Relaxed structures from a DFT study of a single Cu adatom at a B step (with a triangular microfacet), with Si in every second site of its edge, of Cu(111)

They can include metastable forms and reference structures, such as a clean host or a free molecule. Learned potentials proposed many of the starting structures, and made any amorphous part.

A clean slab (Cu94Si2), relaxed in r2SCAN+rVV10 with the first 48 atoms held:
96
Lattice="10.0709 0 0 0 11.8092 0 0 0 24.2" pbc="T T F"
Cu 0 4.294 2
Cu 2.518 4.294 2
Cu 5.035 4.294 2
Cu 7.553 4.294 2
Cu 1.259 6.441 2.38
Cu 3.777 6.441 2.38
Cu 6.294 6.441 2.38
Cu 8.812 6.441 2.38
Cu 0 8.588 2.759
Cu 2.518 8.588 2.759
Cu 5.035 8.588 2.759
Cu 7.553 8.588 2.759
Cu 1.259 10.736 3.139
Cu 3.777 10.736 3.139
Cu 6.294 10.736 3.139
Cu 8.812 10.736 3.139
Cu 0 1.074 3.518
Cu 2.518 1.074 3.518
Cu 5.035 1.074 3.518
Cu 7.553 1.074 3.518
Cu 1.259 3.221 3.898
Cu 3.777 3.221 3.898
Cu 6.294 3.221 3.898
Cu 8.812 3.221 3.898
Cu 0 5.368 4.277
Cu 2.518 5.368 4.277
Cu 5.035 5.368 4.277
Cu 7.553 5.368 4.277
Cu 1.259 7.515 4.657
Cu 3.777 7.515 4.657
Cu 6.294 7.515 4.657
Cu 8.812 7.515 4.657
Cu 0 9.662 5.037
Cu 2.518 9.662 5.037
Cu 5.035 9.662 5.037
Cu 7.553 9.662 5.037
Cu 1.259 0 5.416
Cu 3.777 0 5.416
Cu 6.294 0 5.416
Cu 8.812 0 5.416
Cu 0 2.147 5.796
Cu 2.518 2.147 5.796
Cu 5.035 2.147 5.796
Cu 7.553 2.147 5.796
Cu 1.259 4.294 6.175
Cu 3.777 4.294 6.175
Cu 6.294 4.294 6.175
Cu 8.812 4.294 6.175
Cu 0.005 6.459 6.54
Cu 2.513 6.459 6.54
Cu 5.04 6.459 6.54
Cu 7.548 6.459 6.54
Cu 3.777 8.583 6.939
Cu 8.812 8.583 6.939
Cu 1.259 8.577 6.953
Cu 6.294 8.577 6.953
Cu -0.001 10.727 7.302
Cu 2.518 10.727 7.302
Cu 5.035 10.727 7.302
Cu 7.554 10.727 7.302
Cu 1.259 1.067 7.676
Cu 3.777 1.07 7.675
Cu 6.294 1.067 7.676
Cu 8.812 1.07 7.675
Cu 0.002 3.221 8.062
Cu 2.515 3.221 8.062
Cu 5.038 3.221 8.062
Cu 7.551 3.221 8.062
Cu 1.259 5.394 8.415
Cu 3.777 5.375 8.369
Cu 6.294 5.394 8.415
Cu 8.812 5.375 8.369
Cu 2.528 7.566 8.902
Cu 5.025 7.566 8.902
Cu 7.564 7.566 8.902
Cu 10.06 7.566 8.902
Cu 1.259 9.697 9.203
Cu 3.777 9.71 9.205
Cu 6.294 9.697 9.203
Cu 8.812 9.71 9.205
Cu 0.001 0.019 9.562
Cu 2.517 0.019 9.562
Cu 5.036 0.019 9.562
Cu 7.552 0.019 9.562
Cu 3.777 2.148 9.929
Cu 8.812 2.148 9.929
Cu 1.259 2.155 9.934
Cu 6.294 2.155 9.934
Cu 2.52 4.285 10.311
Cu 5.033 4.285 10.311
Cu 7.556 4.285 10.311
Cu 10.068 4.285 10.311
Si 3.777 6.326 10.585
Si 8.812 6.326 10.585
Cu 1.259 6.404 10.685
Cu 6.294 6.404 10.685

A clean slab (Cu94Si2), relaxed in PBEsol with the first 48 atoms held:
96
Lattice="10.08 0 0 0 11.8198 0 0 0 24.2218" pbc="T T F"
Cu 0 4.298 2.002
Cu 2.52 4.298 2.002
Cu 5.04 4.298 2.002
Cu 7.56 4.298 2.002
Cu 1.26 6.447 2.382
Cu 3.78 6.447 2.382
Cu 6.3 6.447 2.382
Cu 8.82 6.447 2.382
Cu 0 8.596 2.762
Cu 2.52 8.596 2.762
Cu 5.04 8.596 2.762
Cu 7.56 8.596 2.762
Cu 1.26 10.745 3.142
Cu 3.78 10.745 3.142
Cu 6.3 10.745 3.142
Cu 8.82 10.745 3.142
Cu 0 1.075 3.521
Cu 2.52 1.075 3.521
Cu 5.04 1.075 3.521
Cu 7.56 1.075 3.521
Cu 1.26 3.224 3.901
Cu 3.78 3.224 3.901
Cu 6.3 3.224 3.901
Cu 8.82 3.224 3.901
Cu 0 5.373 4.281
Cu 2.52 5.373 4.281
Cu 5.04 5.373 4.281
Cu 7.56 5.373 4.281
Cu 1.26 7.522 4.661
Cu 3.78 7.522 4.661
Cu 6.3 7.522 4.661
Cu 8.82 7.522 4.661
Cu 0 9.671 5.041
Cu 2.52 9.671 5.041
Cu 5.04 9.671 5.041
Cu 7.56 9.671 5.041
Cu 1.26 0 5.421
Cu 3.78 0 5.421
Cu 6.3 0 5.421
Cu 8.82 0 5.421
Cu 0 2.149 5.801
Cu 2.52 2.149 5.801
Cu 5.04 2.149 5.801
Cu 7.56 2.149 5.801
Cu 1.26 4.298 6.181
Cu 3.78 4.298 6.181
Cu 6.3 4.298 6.181
Cu 8.82 4.298 6.181
Cu 0.005 6.466 6.547
Cu 2.515 6.466 6.547
Cu 5.045 6.466 6.547
Cu 7.555 6.466 6.547
Cu 3.78 8.591 6.947
Cu 8.82 8.591 6.947
Cu 1.26 8.586 6.959
Cu 6.3 8.586 6.959
Cu 0 10.738 7.307
Cu 2.52 10.738 7.307
Cu 5.04 10.738 7.307
Cu 7.56 10.738 7.307
Cu 1.26 1.069 7.681
Cu 3.78 1.071 7.68
Cu 6.3 1.069 7.681
Cu 8.82 1.071 7.68
Cu 0.002 3.224 8.068
Cu 2.518 3.224 8.068
Cu 5.042 3.224 8.068
Cu 7.558 3.224 8.068
Cu 1.26 5.399 8.421
Cu 3.78 5.38 8.373
Cu 6.3 5.399 8.421
Cu 8.82 5.38 8.373
Cu 2.53 7.576 8.913
Cu 5.03 7.576 8.913
Cu 7.57 7.576 8.913
Cu 10.07 7.576 8.913
Cu 1.26 9.708 9.209
Cu 3.78 9.721 9.209
Cu 6.3 9.708 9.209
Cu 8.82 9.721 9.209
Cu 0.001 0.021 9.566
Cu 2.519 0.021 9.566
Cu 5.041 0.021 9.566
Cu 7.559 0.021 9.566
Cu 3.78 2.149 9.936
Cu 8.82 2.149 9.936
Cu 1.26 2.154 9.94
Cu 6.3 2.154 9.94
Cu 2.522 4.283 10.32
Cu 5.038 4.283 10.32
Cu 7.562 4.283 10.32
Cu 10.078 4.283 10.32
Si 3.78 6.323 10.582
Si 8.82 6.323 10.582
Cu 1.26 6.398 10.688
Cu 6.3 6.398 10.688

A clean slab (Cu94Si2), relaxed in RPBE with the first 48 atoms held:
96
Lattice="10.3891 0 0 0 12.1823 0 0 0 24.9647" pbc="T T F"
Cu 0 4.43 2.063
Cu 2.597 4.43 2.063
Cu 5.194 4.43 2.063
Cu 7.792 4.43 2.063
Cu 1.299 6.645 2.455
Cu 3.896 6.645 2.455
Cu 6.493 6.645 2.455
Cu 9.091 6.645 2.455
Cu 0 8.86 2.846
Cu 2.597 8.86 2.846
Cu 5.194 8.86 2.846
Cu 7.792 8.86 2.846
Cu 1.299 11.075 3.238
Cu 3.896 11.075 3.238
Cu 6.493 11.075 3.238
Cu 9.091 11.075 3.238
Cu 0 1.107 3.629
Cu 2.597 1.107 3.629
Cu 5.194 1.107 3.629
Cu 7.792 1.107 3.629
Cu 1.299 3.322 4.021
Cu 3.896 3.322 4.021
Cu 6.493 3.322 4.021
Cu 9.091 3.322 4.021
Cu 0 5.537 4.413
Cu 2.597 5.537 4.413
Cu 5.194 5.537 4.413
Cu 7.792 5.537 4.413
Cu 1.299 7.752 4.804
Cu 3.896 7.752 4.804
Cu 6.493 7.752 4.804
Cu 9.091 7.752 4.804
Cu 0 9.967 5.196
Cu 2.597 9.967 5.196
Cu 5.194 9.967 5.196
Cu 7.792 9.967 5.196
Cu 1.299 0 5.587
Cu 3.896 0 5.587
Cu 6.493 0 5.587
Cu 9.091 0 5.587
Cu 0 2.215 5.979
Cu 2.597 2.215 5.979
Cu 5.194 2.215 5.979
Cu 7.792 2.215 5.979
Cu 1.299 4.43 6.37
Cu 3.896 4.43 6.37
Cu 6.493 4.43 6.37
Cu 9.091 4.43 6.37
Cu 0.006 6.664 6.742
Cu 2.591 6.664 6.742
Cu 5.201 6.664 6.742
Cu 7.786 6.664 6.742
Cu 1.299 8.845 7.174
Cu 6.493 8.845 7.174
Cu 3.896 8.853 7.158
Cu 9.091 8.853 7.158
Cu 0 11.069 7.525
Cu 2.598 11.069 7.525
Cu 5.194 11.069 7.525
Cu 7.792 11.069 7.525
Cu 1.299 1.103 7.914
Cu 3.896 1.107 7.913
Cu 6.493 1.103 7.914
Cu 9.091 1.107 7.913
Cu 0.002 3.325 8.312
Cu 2.595 3.325 8.312
Cu 5.197 3.325 8.312
Cu 7.789 3.325 8.312
Cu 3.896 5.547 8.623
Cu 9.091 5.547 8.623
Cu 1.299 5.569 8.676
Cu 6.493 5.569 8.676
Cu 2.611 7.806 9.196
Cu 5.181 7.806 9.196
Cu 7.806 7.806 9.196
Cu 10.375 7.806 9.196
Cu 1.299 10.008 9.482
Cu 3.896 10.025 9.482
Cu 6.493 10.008 9.482
Cu 9.091 10.025 9.482
Cu 0.002 0.025 9.857
Cu 2.595 0.025 9.857
Cu 5.196 0.025 9.857
Cu 7.79 0.025 9.857
Cu 1.299 2.23 10.244
Cu 3.896 2.218 10.238
Cu 6.493 2.23 10.244
Cu 9.091 2.218 10.238
Cu 2.603 4.423 10.636
Cu 5.189 4.423 10.636
Cu 7.797 4.423 10.636
Cu 10.384 4.423 10.636
Si 3.896 6.5 10.875
Si 9.091 6.5 10.875
Cu 1.299 6.593 11.022
Cu 6.493 6.593 11.022
